Relaxed structures from a DFT study of interstitial C near the interface of SiO2 on the polar faces of 4H-SiC

They can include metastable forms and reference structures, such as a clean host or a free molecule. Learned potentials proposed many of the starting structures, and made any amorphous part.

A periodic cell (C92H8O63Si120, charge +1, net moment 1 μB), relaxed in r2SCAN:
283
Lattice="11.0972 0 0 -0.4268 11.089 0 -0.8096 0.6209 25.9901" pbc="T T T"
C 4.055 4.649 0.518
C 3.181 7.636 0.623
C 7.971 1.045 0.72
C 4.944 1.647 0.655
C 10.022 3.073 0.699
C 6.19 6.862 0.697
C 8.303 9.044 0.69
C 10.867 0.129 0.754
C 1.896 2.412 0.769
C 7.056 3.91 0.772
C 9.338 6.045 0.829
C 5.32 9.825 0.778
C 2.335 10.578 0.762
C 0.956 5.422 0.893
C 0.201 8.317 0.873
Si 2.761 5.888 1.223
Si 6.615 2.19 1.346
Si 3.636 2.909 1.254
Si 5.754 5.139 1.304
Si 7.926 7.313 1.287
Si 4.903 8.092 1.332
Si 7.05 10.326 1.271
Si 1.473 0.682 1.386
Si 0.607 3.617 1.377
Si 8.776 4.328 1.374
Si 1.919 8.842 1.367
Si 9.999 9.53 1.399
Si 4.053 11.053 1.371
Si 9.647 1.388 1.465
Si -0.197 6.666 1.63
C 6.613 2.162 3.23
C 3.634 2.912 3.172
C 5.747 5.121 3.198
C 2.78 5.863 3.16
C 7.917 7.317 3.198
C 4.899 8.08 3.214
C 7.054 10.322 3.186
C 4.052 11.048 3.245
C 1.483 0.683 3.262
C 9.618 1.411 3.306
C 0.625 3.626 3.259
C 8.759 4.363 3.254
C 1.93 8.821 3.252
C 10.013 9.544 3.275
C -0.206 6.614 3.42
Si 5.327 3.397 3.849
Si 2.354 4.14 3.834
Si 7.463 5.603 3.848
Si 4.475 6.352 3.843
Si 6.619 8.573 3.821
Si 6.189 0.44 3.863
Si 3.2 1.19 3.865
Si 0.223 1.912 3.921
Si 8.315 2.647 3.889
Si 10.456 4.855 3.924
Si 1.532 7.096 3.907
Si 9.585 7.837 3.936
Si 3.632 9.32 3.878
Si 0.636 10.043 3.896
Si 8.742 10.775 3.899
C 5.326 3.391 5.747
C 2.353 4.136 5.743
C 7.459 5.608 5.744
C 4.473 6.353 5.741
C 6.608 8.572 5.727
C 6.183 0.428 5.754
C 3.196 1.183 5.765
C 0.211 1.909 5.796
C 8.309 2.643 5.77
C 10.454 4.857 5.793
C 1.516 7.089 5.786
C 9.587 7.83 5.803
C 3.625 9.315 5.769
C 0.635 10.041 5.786
C 8.737 10.774 5.779
Si 1.492 0.681 6.413
Si 9.59 1.41 6.395
Si 6.599 2.148 6.384
Si 3.625 2.903 6.395
Si 0.651 3.637 6.397
Si 8.737 4.37 6.386
Si 5.747 5.12 6.37
Si 2.781 5.853 6.403
Si -0.206 6.593 6.391
Si 7.872 7.338 6.38
Si 4.902 8.077 6.38
Si 1.925 8.814 6.411
Si 10.02 9.552 6.417
Si 7.029 10.288 6.396
Si 4.051 11.038 6.399
C 1.486 0.683 8.301
C 9.585 1.403 8.266
C 6.59 2.137 8.266
C 3.622 2.896 8.294
C 0.653 3.638 8.272
C 8.736 4.367 8.261
C 5.737 5.12 8.253
C 2.77 5.85 8.296
C -0.206 6.593 8.264
C 7.867 7.341 8.252
C 4.897 8.073 8.274
C 1.916 8.81 8.296
C 10.019 9.55 8.296
C 7.023 10.289 8.289
C 4.043 11.032 8.294
Si 9.168 6.124 8.843
Si 7.881 0.927 8.923
Si 4.891 1.662 8.948
Si 1.918 2.412 8.937
Si 10.045 3.118 8.864
Si 6.999 3.866 8.852
Si 4.043 4.617 8.931
Si 1.06 5.357 8.926
Si 6.17 6.839 8.904
Si 3.197 7.576 8.929
Si 0.204 8.313 8.917
Si 8.303 9.056 8.915
Si 5.317 9.793 8.929
Si 2.338 10.535 8.927
Si -0.657 11.279 8.922
C 10.052 3.104 10.725
C 6.986 3.855 10.704
C 9.163 6.126 10.692
C 7.88 0.929 10.835
C 1.91 2.417 10.843
C 4.041 4.617 10.839
C 1.053 5.351 10.835
C 6.168 6.836 10.801
C 3.195 7.575 10.835
C 0.195 8.304 10.806
C 8.298 9.052 10.809
C 5.312 9.79 10.834
C 2.326 10.533 10.813
C -0.666 11.284 10.813
C 4.883 1.658 10.877
Si 8.733 4.362 11.121
Si 1.473 0.683 11.424
Si 5.773 5.099 11.409
Si -0.257 6.569 11.414
Si 7.883 7.306 11.405
Si 1.898 8.807 11.432
Si 10.014 9.551 11.412
Si 7.022 10.285 11.449
Si 9.588 1.434 11.465
Si 6.607 2.169 11.465
Si 3.603 2.908 11.511
Si 0.605 3.629 11.469
Si 2.765 5.851 11.468
Si 4.903 8.067 11.476
Si 4.02 11.004 11.483
C 8.734 4.343 12.845
C 1.472 0.683 13.283
C 5.812 5.085 13.294
C -0.289 6.54 13.319
C 7.899 7.276 13.305
C 1.875 8.801 13.308
C 10.012 9.565 13.284
C 7.019 10.281 13.337
C 9.58 1.459 13.446
C 6.615 2.176 13.406
C 0.56 3.63 13.424
C 2.778 5.862 13.377
C 4.915 8.058 13.421
C 4.01 10.982 13.4
C 3.58 2.925 13.476
Si 7.634 5.444 13.819
Si 8.352 2.883 13.902
Si 10.192 4.799 13.87
Si 4.545 6.302 13.937
Si 1.417 7.078 13.912
Si 9.593 7.821 13.87
Si 0.614 10.049 13.9
Si 8.724 10.785 13.943
Si 6.158 0.419 13.96
Si 3.161 1.151 13.97
Si 0.219 1.879 14.007
Si 5.343 3.413 13.978
Si 6.657 8.53 13.976
Si 3.552 9.219 14.041
Si 2.241 4.196 14.051
C 8.717 4.413 15.168
H 1.258 7.155 15.359
O 9.532 7.959 15.505
O 2.957 1.035 15.606
O 5.493 3.62 15.618
O 4.753 6.161 15.576
O 6.976 8.572 15.614
O 0.67 10.214 15.55
O 8.723 10.535 15.581
O 5.576 11.45 15.574
O 0.418 1.664 15.675
O 1.976 4.471 15.677
O 3.323 8.933 15.664
Si 8.473 9.022 16.139
Si 1.529 0.552 16.223
H 8.699 4.455 16.253
Si 5.153 4.909 16.531
Si 6.186 0.692 17.12
H 10.394 1.711 17.111
Si 2.376 5.126 17.104
O 2.402 6.738 17.129
Si 3.06 8.229 17.112
O 7.436 1.71 17.232
O 3.853 4.559 17.437
O 4.878 1.44 17.733
O 6.228 5.284 17.679
O 8.718 8.979 17.716
O 1.642 0.429 17.829
O 4.515 8.133 17.803
O 6.034 10.375 17.886
O 9.999 1.536 17.981
O 2.079 9.103 18.064
Si 8.544 2.102 18.325
O 1.482 4.561 18.35
O 8.611 3.731 18.445
O 8.879 6.453 18.601
Si 5.539 9.034 18.651
Si 8.357 7.965 18.911
Si 1.455 10.323 18.92
Si 4.557 2.174 19.136
O 6.753 8.054 19.076
O 2.985 2.546 19.266
Si 5.811 5.026 19.26
O 5.452 3.463 19.432
Si 8.592 5.056 19.361
Si 1.879 3.634 19.616
O 0.024 10.014 19.6
O 8.065 1.415 19.718
H 4.758 5.906 19.759
O 4.8 9.511 19.996
O 7.177 5.228 20.118
O 0.532 2.913 20.183
O 2.457 10.66 20.173
O 4.955 1.119 20.281
O 9.079 8.483 20.252
O 9.729 4.804 20.502
Si 4.011 10.733 20.67
Si 10.061 9.658 20.756
O 2.367 4.515 20.927
Si -0.636 3.503 21.089
Si 8.57 1.085 21.209
O 9.159 10.914 21.234
O 9.468 2.396 21.633
O 1.152 6.724 21.679
O -0.216 9.053 22.028
Si 1.677 5.279 22.143
O 7.287 0.888 22.179
O 4.446 10.649 22.228
O 0.118 4.356 22.41
Si 0.238 7.665 22.663
O 9.995 6.705 22.882
Si 5.577 11.466 23.064
Si 10.017 5.19 23.421
O 2.475 5.408 23.517
O 8.74 4.26 23.756
O 5.222 1.513 23.877
O 1.167 7.886 23.977
O 4.133 3.688 24.228
O 6.15 10.535 24.24
O 9.791 2.006 24.282
O 5.046 5.989 24.289
O 3.964 8.195 24.27
O 2.379 10.104 24.327
O 8.722 10.37 24.315
O 0.016 11.218 24.33
O 2.624 1.585 24.369
O 6.782 8.145 24.35
Si 3.673 5.152 24.632
O -0.106 5.198 24.708
Si 4.082 2.193 24.771
Si 5.34 7.498 24.828
Si 2.452 8.553 24.759
Si 7.346 9.643 24.832
Si 1.51 11.316 24.914
Si 9.653 11.608 24.888
Si 8.776 3.084 24.97
O 7.443 2.114 25.289
O 9.236 6.519 25.475
C -0.464 6.191 25.577
H 1.018 3.03 25.665
H 6.27 4.518 25.666
H 4.475 10.457 25.676
H -0.648 8.8 25.777

A periodic cell (C92H8O63Si120, charge -1, net moment 1 μB), relaxed in r2SCAN:
283
Lattice="11.0972 0 0 -0.4268 11.089 0 -0.8096 0.6209 25.9901" pbc="T T T"
C 4.06 4.612 0.604
C 7.971 1.011 0.735
C 4.922 1.617 0.656
C 1.075 5.238 0.743
C 6.159 6.83 0.719
C 3.169 7.583 0.653
C 8.271 8.999 0.688
C 10.853 0.069 0.765
C 10.041 3.018 0.781
C 7.044 3.859 0.77
C 9.232 6.019 0.776
C 0.195 8.248 0.808
C 5.306 9.789 0.794
C 2.315 10.517 0.787
C 1.913 2.335 0.96
Si 6.596 2.149 1.329
Si 3.649 2.901 1.258
Si 5.727 5.088 1.284
Si 2.794 5.804 1.255
Si 7.87 7.276 1.313
Si 4.883 8.051 1.337
Si 7.037 10.291 1.27
Si 1.46 0.608 1.397
Si 0.628 3.561 1.417
Si 8.752 4.283 1.362
Si -0.169 6.515 1.391
Si 1.903 8.776 1.361
Si 9.985 9.454 1.368
Si 4.034 11.021 1.362
Si 9.645 1.333 1.49
C 6.602 2.123 3.23
C 3.628 2.867 3.207
C 8.748 4.329 3.25
C 5.747 5.083 3.211
C 2.772 5.827 3.193
C 7.895 7.283 3.214
C 4.888 8.044 3.228
C 7.043 10.284 3.193
C 4.04 11.009 3.249
C 1.469 0.628 3.288
C 9.611 1.359 3.33
C 0.622 3.583 3.298
C -0.198 6.535 3.271
C 1.912 8.773 3.252
C 10.006 9.487 3.257
Si 5.323 3.364 3.849
Si 2.352 4.102 3.845
Si 7.449 5.564 3.844
Si 4.47 6.312 3.842
Si 6.607 8.538 3.824
Si 6.178 0.403 3.856
Si 3.19 1.15 3.867
Si 0.216 1.866 3.929
Si 8.306 2.607 3.878
Si 10.45 4.822 3.892
Si 1.508 7.042 3.869
Si 9.598 7.764 3.868
Si 3.616 9.279 3.869
Si 0.623 9.989 3.888
Si 8.735 10.721 3.892
C 7.454 5.572 5.746
C 4.468 6.32 5.749
C 6.602 8.54 5.734
C 6.177 0.393 5.756
C 3.189 1.145 5.774
C 0.206 1.872 5.806
C 8.305 2.609 5.768
C 5.324 3.356 5.756
C 2.35 4.101 5.757
C 10.447 4.829 5.777
C 1.497 7.051 5.766
C 9.594 7.78 5.764
C 3.615 9.279 5.769
C 0.625 10.002 5.785
C 8.732 10.73 5.779
Si 1.486 0.643 6.407
Si 9.584 1.372 6.385
Si 6.594 2.114 6.378
Si 3.621 2.867 6.391
Si 0.644 3.606 6.385
Si 8.734 4.339 6.372
Si 5.742 5.088 6.364
Si 2.771 5.822 6.389
Si -0.212 6.556 6.375
Si 7.875 7.302 6.358
Si 4.896 8.044 6.373
Si 1.913 8.774 6.395
Si 10.015 9.505 6.397
Si 7.022 10.253 6.391
Si 4.044 11.002 6.393
C 7.867 7.314 8.241
C 1.482 0.651 8.3
C 9.579 1.372 8.262
C 6.588 2.108 8.266
C 3.62 2.866 8.293
C 0.646 3.61 8.266
C 8.734 4.339 8.255
C 5.735 5.094 8.252
C 2.765 5.826 8.289
C -0.211 6.565 8.255
C 4.894 8.048 8.272
C 1.911 8.781 8.288
C 10.014 9.516 8.286
C 7.019 10.261 8.29
C 4.041 11.002 8.293
Si 6.997 3.84 8.844
Si 9.165 6.097 8.832
Si 7.878 0.9 8.919
Si 4.889 1.633 8.942
Si 1.913 2.384 8.925
Si 10.04 3.089 8.853
Si 4.04 4.592 8.919
Si 1.055 5.331 8.912
Si 6.17 6.815 8.893
Si 3.194 7.553 8.918
Si 0.201 8.284 8.906
Si 8.3 9.028 8.907
Si 5.314 9.768 8.926
Si 2.336 10.507 8.921
Si -0.662 11.248 8.911
C 10.048 3.081 10.715
C 6.985 3.835 10.697
C 9.161 6.107 10.684
C 7.878 0.909 10.833
C 1.909 2.396 10.832
C 4.041 4.597 10.826
C 1.05 5.332 10.822
C 6.167 6.818 10.795
C 3.195 7.561 10.822
C 0.194 8.284 10.8
C 8.296 9.032 10.806
C 5.311 9.772 10.833
C 2.329 10.513 10.811
C -0.668 11.261 10.805
C 4.884 1.635 10.873
Si 8.732 4.342 11.111
Si 1.472 0.664 11.414
Si 5.772 5.081 11.398
Si 2.767 5.837 11.444
Si -0.259 6.55 11.404
Si 7.882 7.287 11.4
Si 1.898 8.789 11.426
Si 10.013 9.53 11.406
Si 7.02 10.268 11.448
Si 9.586 1.413 11.457
Si 6.606 2.152 11.461
Si 3.604 2.887 11.496
Si 0.601 3.608 11.451
Si 4.901 8.051 11.47
Si 4.023 10.986 11.488
C 8.735 4.33 12.836
C 1.473 0.668 13.271
C 5.813 5.074 13.282
C 2.784 5.856 13.337
C -0.289 6.525 13.31
C 7.898 7.263 13.3
C 1.875 8.789 13.302
C 10.013 9.549 13.277
C 7.017 10.272 13.337
C 9.581 1.444 13.436
C 6.616 2.17 13.399
C 0.561 3.614 13.395
C 4.913 8.05 13.416
C 4.017 10.972 13.415
C 3.584 2.909 13.453
Si 7.635 5.429 13.813
Si 8.354 2.87 13.895
Si 10.196 4.782 13.858
Si 4.546 6.293 13.925
Si 1.421 7.061 13.894
Si 9.592 7.808 13.867
Si 0.614 10.038 13.896
Si 8.726 10.771 13.938
Si 6.167 0.421 13.979
Si 3.158 1.14 13.967
Si 0.223 1.868 13.994
Si 5.341 3.408 13.975
Si 2.251 4.187 13.994
Si 6.655 8.52 13.974
Si 3.549 9.209 14.051
C 8.722 4.397 15.161
H 1.268 7.133 15.34
O 9.525 7.948 15.5
O 0.662 10.214 15.542
O 6.067 0.429 15.595
O 2.947 1.028 15.599
O 5.479 3.632 15.61
O 2.003 4.5 15.586
O 4.758 6.168 15.559
O 6.973 8.565 15.608
O 8.726 10.521 15.571
O 0.419 1.663 15.656
O 3.306 8.939 15.671
Si 8.469 9.013 16.144
Si 1.519 0.551 16.229
H 8.706 4.438 16.247
Si 5.141 4.921 16.537
Si 2.343 5.137 17.034
H 10.363 1.76 17.118
O 2.39 6.755 17.106
Si 3.027 8.254 17.137
Si 6.189 0.768 17.158
O 7.414 1.801 17.345
O 3.818 4.59 17.406
O 4.844 1.499 17.701
O 6.226 5.3 17.664
O 8.71 8.987 17.712
O 1.627 0.429 17.827
O 4.477 8.205 17.835
O 6.013 10.432 17.9
O 9.967 1.532 17.969
O 1.335 4.471 18.096
O 2.025 9.115 18.076
Si 8.575 2.197 18.403
O 8.71 3.822 18.477
O 8.899 6.527 18.71
Si 5.517 9.095 18.682
Si 8.336 8.028 18.956
Si 1.43 10.345 18.956
Si 4.483 2.249 19.099
O 6.724 8.091 19.057
O 2.912 2.6 19.184
Si 5.839 5.065 19.268
O 5.403 3.52 19.4
Si 1.77 3.703 19.47
Si 8.677 5.105 19.474
O -0.001 10.072 19.642
H 4.817 5.986 19.746
O 8.125 1.567 19.823
O 4.815 9.587 20.038
O 0.462 2.987 20.1
O 7.202 5.219 20.132
O 4.907 1.196 20.237
O 2.46 10.682 20.182
O 8.972 8.662 20.279
O 2.305 4.835 20.487
O 9.795 4.908 20.61
Si 4.012 10.819 20.694
Si 10.025 9.763 20.819
Si 8.649 1.274 21.324
Si -0.475 3.663 21.254
O 9.195 11.062 21.313
O 1.067 6.848 21.663
O 9.559 2.555 21.755
Si 1.774 5.396 21.928
O -0.303 9.092 22.062
O 4.476 10.81 22.243
O 7.325 1.063 22.262
O 0.552 4.321 22.337
Si 0.194 7.707 22.711
O 3.073 5.599 22.83
Si 6.013 0.552 23.114
O 10.002 6.8 23.143
O 5.193 1.713 23.875
O 1.069 8.095 24.015
O 8.882 4.41 24.075
O 9.801 1.982 24.316
O 3.653 3.719 24.279
O 3.904 8.153 24.271
O 6.623 8.203 24.311
O 8.659 10.356 24.321
O 6.117 10.664 24.281
O 2.561 1.518 24.381
Si 9.733 5.807 24.39
O 4.908 5.908 24.445
O 2.459 10.114 24.409
O -0.014 11.115 24.363
Si 3.281 5.269 24.487
O 1.52 5.67 24.535
Si 3.955 2.258 24.764
Si 5.257 7.425 24.839
Si 2.422 8.542 24.785
Si 7.257 9.651 24.82
Si 1.483 11.26 24.938
Si 9.627 11.568 24.889
Si 8.834 3.083 25.037
H 0.294 4.257 25.235
C 0.325 5.369 25.23
O 7.485 2.095 25.324
O 8.727 6.707 25.334
H 6.22 4.487 25.664
H -0.613 8.838 25.702
H 4.455 10.418 25.693

A periodic cell (C92H8O63Si120, charge +2), relaxed in HSE06:
283
Lattice="11.0972 0 0 -0.4268 11.089 0 -0.8096 0.6209 25.9901" pbc="T T T"
C 4.057 4.638 0.521
C 3.168 7.621 0.639
C 7.971 1.047 0.721
C 4.945 1.642 0.662
C 10.022 3.067 0.715
C 6.184 6.855 0.703
C 8.297 9.044 0.696
C 10.865 0.124 0.767
C 1.897 2.409 0.774
C 7.056 3.906 0.784
C 5.316 9.819 0.782
C 2.335 10.571 0.773
C 0.941 5.428 0.899
C 9.349 6.037 0.862
C 0.199 8.312 0.882
Si 2.787 5.87 1.235
Si 3.644 2.899 1.267
Si 5.754 5.134 1.319
Si 7.907 7.322 1.293
Si 4.899 8.088 1.345
Si 7.044 10.326 1.284
Si 1.472 0.67 1.402
Si 6.612 2.183 1.362
Si 0.598 3.559 1.422
Si 8.764 4.308 1.411
Si 1.919 8.84 1.387
Si 9.99 9.528 1.414
Si 4.053 11.049 1.383
Si 9.641 1.371 1.485
Si -0.201 6.686 1.666
C 6.611 2.158 3.238
C 3.634 2.907 3.176
C 5.744 5.117 3.203
C 2.773 5.856 3.155
C 7.919 7.31 3.195
C 4.897 8.076 3.219
C 7.052 10.32 3.19
C 1.482 0.68 3.27
C 9.617 1.407 3.317
C 0.624 3.63 3.271
C 8.757 4.358 3.27
C 1.929 8.818 3.261
C 10.011 9.54 3.282
C 4.051 11.044 3.251
C -0.207 6.611 3.439
Si 2.361 4.135 3.847
Si 6.617 8.571 3.827
Si 6.187 0.435 3.874
Si 3.201 1.185 3.877
Si 0.22 1.901 3.936
Si 8.31 2.639 3.906
Si 5.326 3.392 3.861
Si 10.45 4.854 3.943
Si 7.457 5.6 3.861
Si 4.474 6.349 3.85
Si 1.536 7.096 3.922
Si 3.632 9.318 3.889
Si 0.634 10.04 3.909
Si 8.738 10.77 3.912
Si 9.58 7.839 3.951
C 5.326 3.387 5.749
C 2.353 4.134 5.743
C 7.458 5.606 5.745
C 4.47 6.35 5.739
C 6.608 8.569 5.725
C 6.183 0.424 5.756
C 3.196 1.18 5.767
C 0.212 1.907 5.799
C 8.309 2.64 5.775
C 10.454 4.854 5.799
C 1.518 7.085 5.789
C 9.586 7.827 5.808
C 3.625 9.312 5.771
C 0.634 10.038 5.79
C 8.736 10.771 5.782
Si 1.494 0.678 6.42
Si 9.589 1.407 6.401
Si 6.597 2.143 6.39
Si 3.626 2.899 6.402
Si 0.653 3.635 6.404
Si 8.736 4.367 6.393
Si 5.745 5.117 6.373
Si 2.782 5.85 6.41
Si -0.205 6.591 6.397
Si 7.87 7.336 6.385
Si 4.902 8.074 6.383
Si 1.926 8.813 6.418
Si 10.02 9.55 6.424
Si 7.028 10.284 6.402
Si 4.051 11.035 6.405
C 5.736 5.119 8.248
C 7.866 7.339 8.249
C 1.488 0.681 8.299
C 9.586 1.4 8.263
C 6.59 2.133 8.264
C 3.623 2.893 8.291
C 0.655 3.635 8.27
C 8.737 4.365 8.259
C 2.771 5.847 8.293
C -0.203 6.591 8.261
C 4.898 8.071 8.269
C 1.918 8.808 8.294
C 10.02 9.548 8.295
C 7.023 10.286 8.287
C 4.044 11.029 8.292
Si 6.998 3.864 8.847
Si 9.169 6.123 8.838
Si 7.882 0.925 8.923
Si 4.892 1.659 8.949
Si 1.92 2.409 8.937
Si 10.048 3.114 8.861
Si 4.045 4.614 8.93
Si 1.062 5.354 8.926
Si 6.171 6.837 8.902
Si 3.199 7.574 8.928
Si 0.206 8.311 8.916
Si 8.303 9.054 8.914
Si 5.317 9.791 8.929
Si 2.34 10.533 8.927
Si -0.656 11.277 8.922
C 10.056 3.1 10.715
C 6.986 3.852 10.692
C 9.166 6.126 10.68
C 7.882 0.928 10.828
C 1.913 2.416 10.835
C 4.044 4.614 10.83
C 1.056 5.348 10.826
C 6.169 6.835 10.792
C 3.198 7.574 10.826
C 0.197 8.302 10.798
C 8.299 9.05 10.801
C 5.313 9.789 10.827
C 2.33 10.532 10.807
C -0.665 11.282 10.806
C 4.884 1.656 10.87
Si 8.735 4.36 11.1
Si 1.475 0.682 11.414
Si 5.776 5.098 11.398
Si -0.255 6.567 11.405
Si 7.886 7.304 11.396
Si 1.901 8.805 11.423
Si 10.016 9.549 11.402
Si 7.024 10.284 11.442
Si 9.589 1.432 11.46
Si 6.609 2.168 11.457
Si 3.605 2.907 11.504
Si 0.606 3.627 11.462
Si 2.768 5.848 11.458
Si 4.905 8.065 11.469
Si 4.024 11.003 11.479
C 8.738 4.341 12.821
C 1.474 0.682 13.27
C 5.818 5.084 13.278
C -0.285 6.535 13.303
C 7.902 7.272 13.289
C 1.878 8.799 13.294
C 10.015 9.562 13.269
C 7.021 10.281 13.327
C 9.581 1.457 13.431
C 6.62 2.177 13.389
C 0.562 3.629 13.411
C 2.783 5.861 13.36
C 4.919 8.057 13.408
C 4.015 10.982 13.394
C 3.582 2.925 13.461
Si 10.194 4.796 13.847
Si 7.64 5.44 13.797
Si 8.356 2.884 13.877
Si 4.551 6.3 13.92
Si 1.421 7.075 13.894
Si 9.597 7.817 13.851
Si 0.618 10.048 13.883
Si 8.728 10.78 13.928
Si 6.164 0.424 13.952
Si 3.161 1.151 13.956
Si 0.22 1.877 13.992
Si 5.347 3.415 13.96
Si 2.243 4.197 14.034
Si 6.663 8.528 13.959
Si 3.555 9.218 14.028
C 8.721 4.409 15.135
H 1.264 7.148 15.342
O 9.538 7.951 15.483
O 0.672 10.215 15.529
O 6.024 0.396 15.568
O 2.952 1.038 15.588
O 5.497 3.622 15.596
O 4.763 6.158 15.556
O 6.987 8.566 15.592
O 3.327 8.937 15.649
O 8.73 10.523 15.562
O 0.414 1.659 15.657
O 1.978 4.481 15.657
Si 8.482 9.011 16.116
Si 1.526 0.55 16.199
H 8.707 4.452 16.22
Si 5.157 4.907 16.508
Si 6.186 0.717 17.116
H 10.386 1.722 17.089
Si 2.385 5.141 17.076
O 2.415 6.749 17.104
Si 3.063 8.242 17.097
O 7.429 1.738 17.262
O 3.855 4.566 17.414
O 4.875 1.459 17.73
O 6.226 5.272 17.666
O 8.726 8.959 17.693
O 4.51 8.165 17.802
O 1.214 11.511 17.806
O 6.028 10.399 17.878
O 10.002 1.567 17.964
O 2.068 9.098 18.049
Si 8.554 2.122 18.333
O 1.493 4.595 18.335
O 8.635 3.746 18.492
Si 5.542 9.059 18.643
O 8.88 6.459 18.652
Si 8.356 7.98 18.907
Si 1.458 10.324 18.898
Si 4.538 2.189 19.127
O 6.756 8.08 19.069
Si 5.78 5.038 19.239
O 2.964 2.559 19.261
O 5.416 3.482 19.44
Si 8.56 5.069 19.401
Si 1.877 3.665 19.593
O 0.033 10.029 19.6
O 8.1 1.43 19.732
H 4.73 5.932 19.719
O 4.82 9.533 19.998
O 7.131 5.242 20.12
O 2.463 10.655 20.15
O 0.515 2.976 20.165
O 9.079 8.513 20.244
O 4.935 1.139 20.276
O 9.653 4.815 20.6
Si 10.069 9.674 20.745
Si 4.009 10.747 20.654
O 2.369 4.537 20.915
Si -0.65 3.512 21.092
Si 8.587 1.087 21.217
O 9.173 10.92 21.253
O 9.498 2.385 21.664
O 1.163 6.744 21.704
O -0.209 9.063 22.023
Si 1.707 5.299 22.135
O 7.297 0.896 22.182
O 4.441 10.672 22.218
O 0.129 4.378 22.423
Si 0.239 7.687 22.666
O 9.99 6.728 22.895
Si 5.578 11.475 23.049
Si 10.018 5.197 23.357
O 2.479 5.412 23.524
O 8.783 4.268 23.796
O 5.236 1.517 23.885
O 1.11 7.868 24.032
O 4.118 3.677 24.233
O 6.145 10.535 24.225
O 9.791 1.998 24.305
O 5.055 5.977 24.302
O 3.933 8.157 24.285
O 2.357 10.077 24.338
O 8.719 10.362 24.338
O 0.013 11.215 24.35
O 2.634 1.563 24.381
O 6.77 8.145 24.37
Si 3.681 5.144 24.634
O -0.097 5.297 24.698
Si 4.087 2.182 24.774
Si 5.327 7.49 24.835
Si 2.43 8.534 24.776
Si 7.33 9.651 24.835
Si 1.51 11.303 24.923
Si 9.652 11.597 24.903
Si 8.778 3.065 24.988
O 7.446 2.114 25.317
O 9.277 6.395 25.529
H 1.015 3.011 25.671
H 6.275 4.516 25.679
C -0.579 5.958 25.689
H 4.475 10.452 25.68
H -0.649 8.805 25.785
